Relaxed structures: I23 Bi12GeO20(100) on I-42m Zr3GeO8(001)

1 cell of Bi12GeO20(100) on 4 of Zr3GeO8(001), with [010] along [100]; the film is strained by −0.9% and −0.9% in the plane and +0.8% along its normal. The learned potential PET-MAD placed the film on the substrate, for up to three pairs of terminations. DFT then relaxed up to 6 Å on each side of the interface, with the rest of the substrate held and the rest of the film rigid, and the same atoms of each slab alone.

The interface (48 Bi, 20 Ge, 208 O and 48 Zr atoms), relaxed in r2SCAN+rVV10:
324
Lattice="10.0177 0 0 0 10.0177 0 0 0 56" pbc="T T F"
O 1.334 1.342 7.583
O 6.343 1.342 7.583
O 3.663 3.671 7.582
O 8.671 3.671 7.582
O 1.334 6.351 7.583
O 6.343 6.351 7.583
O 3.663 8.68 7.582
O 8.671 8.68 7.582
Ge 2.499 2.505 8.288
Ge 7.508 2.505 8.288
Ge 2.499 7.514 8.288
Ge 7.508 7.514 8.288
Zr 5.003 0.002 8.519
Zr 10.012 0.002 8.519
Zr 5.003 5.011 8.519
Zr 10.012 5.011 8.519
O 3.58 1.425 9.25
O 8.589 1.425 9.25
O 3.58 6.434 9.25
O 8.589 6.434 9.25
O 1.418 3.585 9.251
O 6.427 3.585 9.251
O 1.418 8.594 9.251
O 6.427 8.594 9.251
O 0.961 0.966 10.185
O 5.97 0.966 10.185
O 4.038 4.044 10.184
O 9.047 4.044 10.184
O 0.961 5.975 10.185
O 5.97 5.975 10.185
O 4.038 9.053 10.184
O 9.047 9.053 10.184
Zr 2.501 0.003 11.075
Zr 7.51 0.003 11.075
Zr 5.007 2.507 11.074
Zr 10.016 2.507 11.074
Zr 2.501 5.012 11.075
Zr 7.51 5.012 11.075
Zr 5.007 7.516 11.074
Zr 10.016 7.516 11.074
O 3.478 1.532 12.005
O 8.487 1.532 12.005
O 1.53 3.48 12.004
O 6.539 3.48 12.004
O 3.478 6.541 12.005
O 8.487 6.541 12.005
O 1.53 8.489 12.004
O 6.539 8.489 12.004
O 1.069 1.069 12.767
O 6.078 1.069 12.767
O 3.94 3.94 12.767
O 8.949 3.94 12.767
O 1.069 6.078 12.767
O 6.078 6.078 12.767
O 3.94 8.949 12.767
O 8.949 8.949 12.767
Ge 0 0 13.704
Ge 5.009 0 13.704
Zr 2.504 2.504 13.704
Zr 7.513 2.504 13.704
Ge 0 5.009 13.704
Ge 5.009 5.009 13.704
Zr 2.504 7.513 13.704
Zr 7.513 7.513 13.704
O 3.94 1.069 14.641
O 8.949 1.069 14.641
O 1.069 3.94 14.641
O 6.078 3.94 14.641
O 3.94 6.078 14.641
O 8.949 6.078 14.641
O 1.069 8.949 14.641
O 6.078 8.949 14.641
O 1.519 1.519 15.366
O 6.528 1.519 15.366
O 3.49 3.49 15.366
O 8.499 3.49 15.366
O 1.519 6.528 15.366
O 6.528 6.528 15.366
O 3.49 8.499 15.366
O 8.499 8.499 15.366
Zr 2.504 0 16.318
Zr 7.513 0 16.318
Zr 0 2.504 16.318
Zr 5.009 2.504 16.318
Zr 2.504 5.009 16.318
Zr 7.513 5.009 16.318
Zr 0 7.513 16.318
Zr 5.009 7.513 16.318
O 4.023 0.986 17.269
O 9.032 0.986 17.269
O 0.986 4.023 17.269
O 5.994 4.023 17.269
O 4.023 5.994 17.269
O 9.032 5.994 17.269
O 0.986 9.032 17.269
O 5.994 9.032 17.269
O 1.435 1.435 17.994
O 6.444 1.435 17.994
O 3.573 3.573 17.994
O 8.582 3.573 17.994
O 1.435 6.444 17.994
O 6.444 6.444 17.994
O 3.573 8.582 17.994
O 8.582 8.582 17.994
Zr 0 0 18.931
Zr 5.009 0 18.931
Ge 2.504 2.504 18.931
Ge 7.513 2.504 18.931
Zr 0 5.009 18.931
Zr 5.009 5.009 18.931
Ge 2.504 7.513 18.931
Ge 7.513 7.513 18.931
O 3.573 1.435 19.868
O 8.582 1.435 19.868
O 1.435 3.573 19.868
O 6.444 3.573 19.868
O 3.573 6.444 19.868
O 8.582 6.444 19.868
O 1.435 8.582 19.868
O 6.444 8.582 19.868
O 0.986 0.986 20.593
O 5.994 0.986 20.593
O 4.023 4.023 20.593
O 9.032 4.023 20.593
O 0.986 5.994 20.593
O 5.994 5.994 20.593
O 4.023 9.032 20.593
O 9.032 9.032 20.593
Zr 2.504 0 21.545
Zr 7.513 0 21.545
Zr 0 2.504 21.545
Zr 5.009 2.504 21.545
Zr 2.504 5.009 21.545
Zr 7.513 5.009 21.545
Zr 0 7.513 21.545
Zr 5.009 7.513 21.545
O 3.499 1.494 22.503
O 8.509 1.499 22.48
O 1.512 3.513 22.502
O 6.521 3.507 22.48
O 3.455 6.54 22.472
O 8.482 6.525 22.512
O 1.556 8.483 22.471
O 6.547 8.499 22.511
O 1.06 1.088 23.176
O 6.082 1.078 23.153
O 3.952 3.919 23.177
O 8.948 3.928 23.153
O 6.02 6.132 23.332
O 1.005 6.155 23.317
O 4.008 8.869 23.318
O 9.011 8.89 23.332
Zr 2.506 2.503 24.124
Zr 7.515 2.503 24.088
Ge 9.893 5.058 24.127
Ge 5.138 9.965 24.127
Ge 4.939 5.013 24.178
Zr 2.505 7.511 24.209
Ge 0.074 10.011 24.177
Zr 7.514 7.51 24.307
O 3.646 5.923 24.996
O 1.367 9.101 24.995
O 4.036 1.003 25.05
O 9.009 1.091 25.055
O 6.021 3.914 25.054
O 0.977 4.003 25.051
O 8.7 5.951 25.081
O 6.33 9.072 25.08
O 6.583 1.498 25.708
O 8.447 3.506 25.709
O 1.526 1.558 25.775
O 3.486 3.448 25.776
O 6.283 6.561 26.105
O 1.28 6.675 26.127
O 3.734 8.35 26.129
O 8.747 8.462 26.108
Zr 2.389 5.027 26.547
Zr 2.622 9.996 26.545
Zr 5.092 2.45 26.599
Zr 9.938 2.553 26.6
Zr 7.49 5.045 26.756
Zr 7.539 9.976 26.756
O 3.693 1.337 27.628
O 1.321 3.665 27.628
Zr 0.009 7.51 27.554
Zr 5.002 7.511 27.551
O 9.177 0.945 27.672
O 5.855 4.058 27.671
O 3.68 5.785 27.846
O 1.335 9.237 27.846
O 8.476 6.277 27.885
O 6.551 8.744 27.883
O 6.439 1.474 28.305
O 8.59 3.528 28.308
O 0.808 6.305 29.076
O 4.206 8.707 29.084
Ge 7.513 2.5 29.269
Bi 0.42 0.572 29.432
Bi 4.59 4.425 29.429
O 5.426 6.309 29.675
O 9.605 8.701 29.669
Bi 4.289 0.669 29.766
Bi 0.721 4.328 29.764
O 8.508 1.533 30.395
O 6.52 3.466 30.396
O 2.502 5.058 30.837
O 2.51 9.954 30.837
Bi 7.605 5.758 31.251
Bi 4.254 7.368 31.286
Bi 0.756 7.644 31.288
Bi 7.42 9.256 31.252
O 5.505 0.337 31.62
O 9.522 4.662 31.62
O 1.153 2.414 31.987
O 3.857 2.581 31.989
O 8.832 7.407 32.06
O 6.194 7.608 32.061
O 4.527 5.518 32.516
O 0.484 9.492 32.517
Bi 5.78 2.246 32.719
Bi 9.247 2.752 32.716
Bi 2.285 0.698 32.771
Bi 2.724 4.298 32.771
O 7.671 0.037 33.189
O 7.356 4.959 33.187
O 1.462 6.523 33.516
O 3.543 8.493 33.518
O 4.978 1.159 34.41
O 0.027 3.833 34.411
Bi 5.72 5.757 34.388
Bi 9.306 9.253 34.387
Ge 2.503 7.507 34.551
O 0.031 1.159 34.669
O 4.981 3.833 34.669
Bi 9.325 5.768 34.694
Bi 5.699 9.242 34.69
O 3.47 6.455 35.586
O 1.535 8.556 35.589
O 7.406 0.008 35.896
O 7.614 4.988 35.896
Bi 2.639 0.694 36.321
Bi 2.366 4.3 36.321
Bi 9.263 2.343 36.385
Bi 5.764 2.646 36.385
O 0.537 5.549 36.528
O 4.465 9.46 36.522
O 3.845 2.373 37.135
O 1.163 2.621 37.137
O 6.172 7.372 37.063
O 8.851 7.641 37.067
O 9.471 0.538 37.646
O 5.552 4.455 37.645
Bi 7.358 5.693 37.85
Bi 0.763 7.342 37.81
Bi 4.242 7.671 37.809
Bi 7.661 9.317 37.849
O 2.633 5.04 38.267
O 2.374 9.971 38.266
O 6.454 1.543 38.605
O 8.568 3.457 38.606
Bi 0.711 0.748 39.484
Bi 4.297 4.245 39.483
O 9.987 6.167 39.506
O 5.036 8.842 39.507
Ge 7.512 2.498 39.647
Bi 4.316 0.759 39.79
Bi 0.69 4.233 39.786
O 5.04 6.168 39.765
O 9.99 8.842 39.765
O 8.478 1.446 40.682
O 6.544 3.547 40.685
O 2.397 5.017 40.992
O 2.605 9.997 40.992
Bi 7.648 5.703 41.417
Bi 7.375 9.309 41.417
Bi 4.255 7.351 41.481
Bi 0.755 7.655 41.481
O 5.545 0.54 41.624
O 9.474 4.451 41.618
O 1.163 2.363 42.159
O 3.842 2.632 42.163
O 8.853 7.382 42.231
O 6.172 7.63 42.233
O 4.462 5.547 42.742
O 0.543 9.463 42.741
Bi 2.349 0.684 42.946
Bi 5.771 2.333 42.906
Bi 9.251 2.662 42.905
Bi 2.652 4.309 42.945
O 7.659 0.063 43.324
O 7.367 4.926 43.321
O 1.57 6.455 43.783
O 3.428 8.556 43.783
O 4.947 1.172 44.572
O 0.056 3.823 44.569
Bi 5.783 5.729 44.561
Bi 9.243 9.278 44.558
O 0.034 1.188 44.838
O 4.976 3.8 44.835
Ge 2.504 7.501 44.83
Bi 9.406 5.76 44.87
Bi 5.606 9.252 44.876
O 3.635 6.678 45.917
O 1.383 8.311 45.938
O 7.34 0.066 46.003
O 7.672 4.924 45.993
Bi 9.378 2.222 46.6
Bi 5.624 2.757 46.6
O 0.544 5.604 46.674
O 4.428 9.39 46.671
Bi 2.55 0.541 46.887
Bi 2.418 4.411 46.859
O 6.255 7.415 47.203
O 8.776 7.6 47.175
O 3.8 2.276 47.417
O 1.165 2.727 47.446
O 9.601 0.331 47.581
O 5.423 4.662 47.577
Bi 7.262 5.707 47.863
Bi 4.153 7.544 47.943
Bi 7.764 9.286 47.867
Bi 0.84 7.42 47.961
O 2.503 5.898 48.382
O 2.483 9.068 48.404

The strained slab of I23 Bi12GeO20(100) alone (48 Bi, 4 Ge and 80 O atoms), relaxed in r2SCAN+rVV10:
132
Lattice="10.0177 0 0 0 10.0177 0 0 0 33.6" pbc="T T F"
O 6.529 1.343 6.928
O 8.492 3.647 6.929
Bi 4.673 0.519 7.76
Ge 7.51 2.495 7.77
Bi 0.33 4.471 7.761
O 9.71 6.382 7.838
O 5.311 8.625 7.836
Bi 0.7 0.983 8.156
Bi 4.303 4.006 8.157
O 5.184 5.826 8.308
O 9.837 9.182 8.31
O 8.611 1.591 8.85
O 6.41 3.398 8.85
O 2.554 0.034 9.023
O 2.449 4.955 9.023
Bi 4.306 7.394 9.424
Bi 0.697 7.612 9.425
Bi 7.594 5.775 9.467
Bi 7.427 9.233 9.466
O 5.477 0.589 9.739
O 9.545 4.401 9.74
O 0.989 2.013 10.083
O 4.014 2.976 10.085
O 6.194 7.572 10.348
O 8.827 7.435 10.35
Bi 5.825 2.341 11.029
Bi 9.197 2.65 11.028
O 4.279 5.698 11.037
O 0.726 9.309 11.038
Bi 2.429 0.52 11.076
Bi 2.575 4.471 11.078
O 7.672 0.046 11.418
O 7.351 4.944 11.418
O 1.498 6.437 11.834
O 3.505 8.573 11.834
O 4.977 1.157 12.696
O 0.026 3.831 12.697
Bi 5.718 5.755 12.674
Bi 9.305 9.252 12.673
Ge 2.502 7.505 12.837
O 0.03 1.157 12.955
O 4.98 3.831 12.955
Bi 9.324 5.767 12.98
Bi 5.698 9.24 12.976
O 3.468 6.453 13.872
O 1.534 8.554 13.875
O 7.405 0.006 14.182
O 7.613 4.986 14.183
Bi 2.638 0.692 14.607
Bi 2.365 4.299 14.607
Bi 9.262 2.341 14.671
Bi 5.762 2.644 14.672
O 0.536 5.547 14.814
O 4.464 9.458 14.809
O 6.17 7.37 15.35
O 3.843 2.372 15.421
O 1.162 2.619 15.424
O 8.849 7.639 15.354
O 9.47 0.536 15.933
O 5.55 4.453 15.931
Bi 7.357 5.691 16.136
Bi 0.761 7.34 16.096
Bi 4.241 7.669 16.095
Bi 7.66 9.316 16.136
O 2.631 5.038 16.553
O 2.373 9.969 16.552
O 6.452 1.541 16.891
O 8.567 3.455 16.892
Bi 0.71 0.746 17.77
Bi 4.296 4.243 17.769
O 9.986 6.166 17.792
O 5.035 8.84 17.794
Ge 7.511 2.496 17.933
Bi 4.315 0.758 18.076
Bi 0.689 4.231 18.072
O 5.039 6.166 18.051
O 9.988 8.84 18.051
O 8.477 1.444 18.968
O 6.543 3.545 18.971
O 2.396 5.015 19.278
O 2.604 9.995 19.279
Bi 7.647 5.701 19.703
Bi 7.374 9.307 19.703
Bi 4.253 7.35 19.767
Bi 0.753 7.653 19.768
O 5.544 0.538 19.91
O 9.472 4.449 19.905
O 1.162 2.361 20.446
O 3.84 2.631 20.45
O 8.852 7.38 20.518
O 6.171 7.628 20.52
O 4.461 5.545 21.029
O 0.541 9.461 21.027
Bi 2.348 0.682 21.232
Bi 5.77 2.331 21.192
Bi 9.249 2.66 21.191
Bi 2.651 4.307 21.232
O 7.658 0.061 21.61
O 7.365 4.924 21.608
O 1.569 6.453 22.069
O 3.427 8.554 22.069
Bi 5.781 5.727 22.847
Bi 9.241 9.276 22.845
O 4.946 1.17 22.858
O 0.055 3.821 22.855
O 0.033 1.186 23.124
O 4.975 3.799 23.121
Ge 2.502 7.499 23.116
Bi 9.405 5.759 23.156
Bi 5.605 9.25 23.162
O 3.634 6.677 24.203
O 1.381 8.309 24.224
O 7.339 0.064 24.289
O 7.671 4.923 24.279
Bi 9.377 2.22 24.886
Bi 5.622 2.755 24.887
O 0.543 5.602 24.96
O 4.427 9.388 24.957
Bi 2.417 4.409 25.146
Bi 2.548 0.539 25.173
O 6.254 7.413 25.489
O 8.775 7.599 25.461
O 3.798 2.274 25.703
O 1.164 2.725 25.733
O 9.599 0.329 25.867
O 5.422 4.66 25.863
Bi 7.261 5.705 26.15
Bi 0.839 7.418 26.247
Bi 4.152 7.542 26.23
Bi 7.763 9.284 26.153
O 2.501 5.897 26.668
O 2.482 9.066 26.69

The interface (48 Bi, 20 Ge, 208 O and 48 Zr atoms), relaxed in r2SCAN+rVV10:
324
Lattice="10.0177 0 0 0 10.0177 0 0 0 56" pbc="T T F"
O 1.163 1.177 7.562
O 6.172 1.177 7.562
O 3.839 3.853 7.563
O 8.848 3.853 7.563
O 1.163 6.186 7.562
O 6.172 6.186 7.562
O 3.839 8.861 7.563
O 8.848 8.861 7.563
Zr 2.498 0.009 8.52
Zr 7.507 0.009 8.52
Zr 5.004 2.514 8.52
Zr 10.013 2.514 8.52
Zr 2.498 5.018 8.52
Zr 7.507 5.018 8.52
Zr 5.004 7.523 8.52
Zr 10.013 7.523 8.52
O 3.505 1.508 9.412
O 8.514 1.508 9.412
O 1.502 3.511 9.411
O 6.511 3.511 9.411
O 3.505 6.516 9.412
O 8.514 6.516 9.412
O 1.502 8.52 9.411
O 6.511 8.52 9.411
O 1.074 1.077 10.238
O 6.083 1.077 10.238
O 3.936 3.934 10.237
O 8.945 3.934 10.237
O 1.074 6.085 10.238
O 6.083 6.085 10.238
O 3.936 8.943 10.237
O 8.945 8.943 10.237
Ge 0 0 11.148
Ge 5.009 0 11.148
Zr 2.503 2.506 11.124
Zr 7.512 2.506 11.124
Ge 0 5.009 11.148
Ge 5.009 5.009 11.148
Zr 2.503 7.514 11.124
Zr 7.512 7.514 11.124
O 3.93 1.078 12.06
O 8.939 1.078 12.06
O 1.079 3.932 12.061
O 6.088 3.932 12.061
O 3.93 6.087 12.06
O 8.939 6.087 12.06
O 1.079 8.941 12.061
O 6.088 8.941 12.061
O 1.519 1.519 12.804
O 6.528 1.519 12.804
O 3.49 3.49 12.804
O 8.499 3.49 12.804
O 1.519 6.528 12.804
O 6.528 6.528 12.804
O 3.49 8.499 12.804
O 8.499 8.499 12.804
Zr 2.504 0 13.755
Zr 7.513 0 13.755
Zr 0 2.504 13.755
Zr 5.009 2.504 13.755
Zr 2.504 5.009 13.755
Zr 7.513 5.009 13.755
Zr 0 7.513 13.755
Zr 5.009 7.513 13.755
O 4.023 0.986 14.707
O 9.032 0.986 14.707
O 0.986 4.023 14.707
O 5.994 4.023 14.707
O 4.023 5.994 14.707
O 9.032 5.994 14.707
O 0.986 9.032 14.707
O 5.994 9.032 14.707
O 1.435 1.435 15.432
O 6.444 1.435 15.432
O 3.573 3.573 15.432
O 8.582 3.573 15.432
O 1.435 6.444 15.432
O 6.444 6.444 15.432
O 3.573 8.582 15.432
O 8.582 8.582 15.432
Zr 0 0 16.369
Zr 5.009 0 16.369
Ge 2.504 2.504 16.369
Ge 7.513 2.504 16.369
Zr 0 5.009 16.369
Zr 5.009 5.009 16.369
Ge 2.504 7.513 16.369
Ge 7.513 7.513 16.369
O 3.573 1.435 17.306
O 8.582 1.435 17.306
O 1.435 3.573 17.306
O 6.444 3.573 17.306
O 3.573 6.444 17.306
O 8.582 6.444 17.306
O 1.435 8.582 17.306
O 6.444 8.582 17.306
O 0.986 0.986 18.031
O 5.994 0.986 18.031
O 4.023 4.023 18.031
O 9.032 4.023 18.031
O 0.986 5.994 18.031
O 5.994 5.994 18.031
O 4.023 9.032 18.031
O 9.032 9.032 18.031
Zr 2.504 0 18.983
Zr 7.513 0 18.983
Zr 0 2.504 18.983
Zr 5.009 2.504 18.983
Zr 2.504 5.009 18.983
Zr 7.513 5.009 18.983
Zr 0 7.513 18.983
Zr 5.009 7.513 18.983
O 3.49 1.519 19.934
O 8.499 1.519 19.934
O 1.519 3.49 19.934
O 6.528 3.49 19.934
O 3.49 6.528 19.934
O 8.499 6.528 19.934
O 1.519 8.499 19.934
O 6.528 8.499 19.934
O 1.069 1.069 20.659
O 6.078 1.069 20.659
O 3.94 3.94 20.659
O 8.949 3.94 20.659
O 1.069 6.078 20.659
O 6.078 6.078 20.659
O 3.94 8.949 20.659
O 8.949 8.949 20.659
Ge 0 0 21.596
Ge 5.009 0 21.596
Zr 2.504 2.504 21.596
Zr 7.513 2.504 21.596
Ge 0 5.009 21.596
Ge 5.009 5.009 21.596
Zr 2.504 7.513 21.596
Zr 7.513 7.513 21.596
O 3.92 1.06 22.512
O 8.936 1.069 22.507
O 6.065 3.935 22.531
O 3.97 6.087 22.547
O 8.964 6.083 22.532
O 6.09 8.948 22.506
O 1.09 8.96 22.509
O 1.042 3.937 22.552
O 6.512 1.517 23.228
O 8.516 8.507 23.219
O 1.518 1.539 23.291
O 3.473 3.506 23.259
O 8.475 3.48 23.324
O 1.54 6.521 23.279
O 6.557 6.532 23.311
O 3.498 8.485 23.277
Zr 7.525 0.01 24.129
Zr 2.514 0.002 24.224
Zr 0.012 2.548 24.24
Zr 5.022 2.551 24.164
Zr 2.497 5.003 24.245
Zr 5.004 7.474 24.224
Zr 9.992 7.472 24.166
Zr 7.517 5.011 24.325
O 4.074 1.036 25.114
O 9.051 0.955 25.093
O 0.97 8.963 25.107
O 6.019 9.047 25.086
O 1.03 3.999 25.23
O 5.959 4.002 25.183
O 3.979 6.014 25.212
O 9.093 5.993 25.179
O 1.454 1.292 25.923
O 6.557 1.45 25.889
O 3.539 3.567 25.927
O 8.517 8.527 25.865
O 3.605 8.709 25.888
O 8.59 3.678 26.005
O 6.443 6.343 25.961
O 1.485 6.431 25.997
Zr 5.199 0.079 26.692
Zr 9.874 9.898 26.699
Ge 2.466 2.453 26.794
Ge 2.578 7.584 26.788
Ge 7.538 2.581 26.915
Zr 4.908 4.92 26.938
Ge 7.509 7.416 26.89
Zr 0.092 5.122 26.993
O 3.592 1.34 27.688
O 8.805 1.586 27.677
O 6.244 8.402 27.658
O 1.492 8.725 27.659
O 1.257 3.253 27.796
O 6.402 3.574 27.804
O 8.576 6.368 27.781
O 3.778 6.779 27.789
O 8.848 9.165 28.415
O 6.197 0.772 28.46
O 3.986 4.225 28.536
O 0.911 5.813 28.693
Ge 7.537 9.966 29.326
Bi 0.447 1.81 29.409
Bi 4.515 2.381 29.43
Bi 4.635 8.15 29.471
Bi 0.667 7.72 29.563
O 9.616 3.514 30.045
O 5.459 6.397 30.034
O 8.429 0.992 30.445
O 6.685 8.877 30.431
O 2.526 2.404 30.533
O 2.61 7.42 30.644
Bi 7.432 3.144 31.288
Bi 7.673 6.635 31.276
Bi 0.78 4.713 31.425
Bi 4.302 5.175 31.407
O 5.454 2.036 31.707
O 9.688 7.719 31.7
O 1.204 0.096 31.872
O 3.97 9.671 31.866
O 6.236 4.896 32.168
O 8.869 4.933 32.212
Bi 2.566 1.707 32.537
Bi 2.613 8.152 32.644
Bi 5.839 0.157 32.707
O 0.767 2.981 32.653
O 4.364 6.835 32.687
Bi 9.345 9.651 32.711
O 7.788 2.309 33.165
O 7.351 7.49 33.15
O 3.618 3.94 33.522
O 1.507 5.873 33.545
O 5.041 1.226 34.431
Bi 9.368 3.149 34.409
Bi 5.782 6.645 34.41
O 0.089 8.569 34.433
Ge 2.565 4.896 34.573
O 0.093 1.226 34.69
Bi 5.761 3.16 34.712
Bi 9.387 6.634 34.715
O 5.043 8.57 34.691
O 1.598 3.847 35.611
O 3.532 5.948 35.608
O 7.468 2.377 35.917
O 7.676 7.415 35.918
Bi 2.701 1.691 36.343
Bi 2.429 8.102 36.343
Bi 9.326 0.042 36.407
Bi 5.826 9.757 36.407
O 4.527 2.943 36.544
O 0.599 6.854 36.55
O 8.913 4.761 37.089
O 6.234 5.03 37.085
O 3.907 0.011 37.157
O 1.225 9.782 37.159
O 9.533 1.847 37.668
O 5.614 7.948 37.667
Bi 4.304 4.732 37.831
Bi 0.825 5.061 37.832
Bi 7.723 3.085 37.871
Bi 7.42 6.71 37.872
O 2.436 2.432 38.288
O 2.695 7.363 38.288
O 6.516 0.842 38.626
O 8.63 8.945 38.628
Bi 0.773 1.637 39.506
O 5.098 3.561 39.529
O 0.032 6.235 39.527
Bi 4.359 8.158 39.505
Ge 7.574 9.904 39.669
Bi 4.378 1.625 39.811
O 0.034 3.561 39.786
O 5.102 6.234 39.786
Bi 0.752 8.169 39.808
O 8.54 0.939 40.704
O 6.606 8.856 40.707
O 2.667 2.406 41.014
O 2.459 7.386 41.014
Bi 7.437 3.093 41.439
Bi 7.71 6.699 41.439
Bi 0.817 4.748 41.503
Bi 4.317 5.051 41.503
O 5.608 1.845 41.646
O 9.536 7.952 41.64
O 1.225 0.022 42.181
O 3.904 9.77 42.185
O 6.234 4.773 42.255
O 8.916 5.02 42.253
O 0.605 2.939 42.763
O 4.524 6.856 42.764
Bi 5.833 0.052 42.928
Bi 9.313 9.741 42.927
Bi 2.411 1.701 42.968
Bi 2.715 8.094 42.967
O 7.721 2.322 43.346
O 7.429 7.476 43.343
O 3.49 3.847 43.805
O 1.632 5.948 43.805
O 5.009 1.213 44.594
Bi 9.305 3.125 44.58
Bi 5.845 6.673 44.583
O 0.118 8.579 44.59
O 0.096 1.197 44.86
Bi 5.668 3.15 44.898
Ge 2.566 4.902 44.852
Bi 9.468 6.642 44.892
O 5.038 8.602 44.856
O 3.697 5.724 45.938
O 7.402 2.319 46.025
O 1.445 4.091 45.959
O 7.734 7.478 46.015
Bi 9.44 0.163 46.622
Bi 5.686 9.645 46.622
O 4.49 3.013 46.693
O 0.606 6.799 46.696
Bi 2.612 1.844 46.909
Bi 2.48 7.991 46.881
O 8.839 4.802 47.197
O 6.318 4.988 47.225
O 3.862 0.109 47.439
O 1.228 9.676 47.468
O 9.663 2.054 47.602
O 5.485 7.741 47.599
Bi 7.826 3.117 47.889
Bi 7.324 6.695 47.885
Bi 4.215 4.859 47.965
Bi 0.902 4.982 47.983
O 2.546 3.334 48.425
O 2.565 6.504 48.403
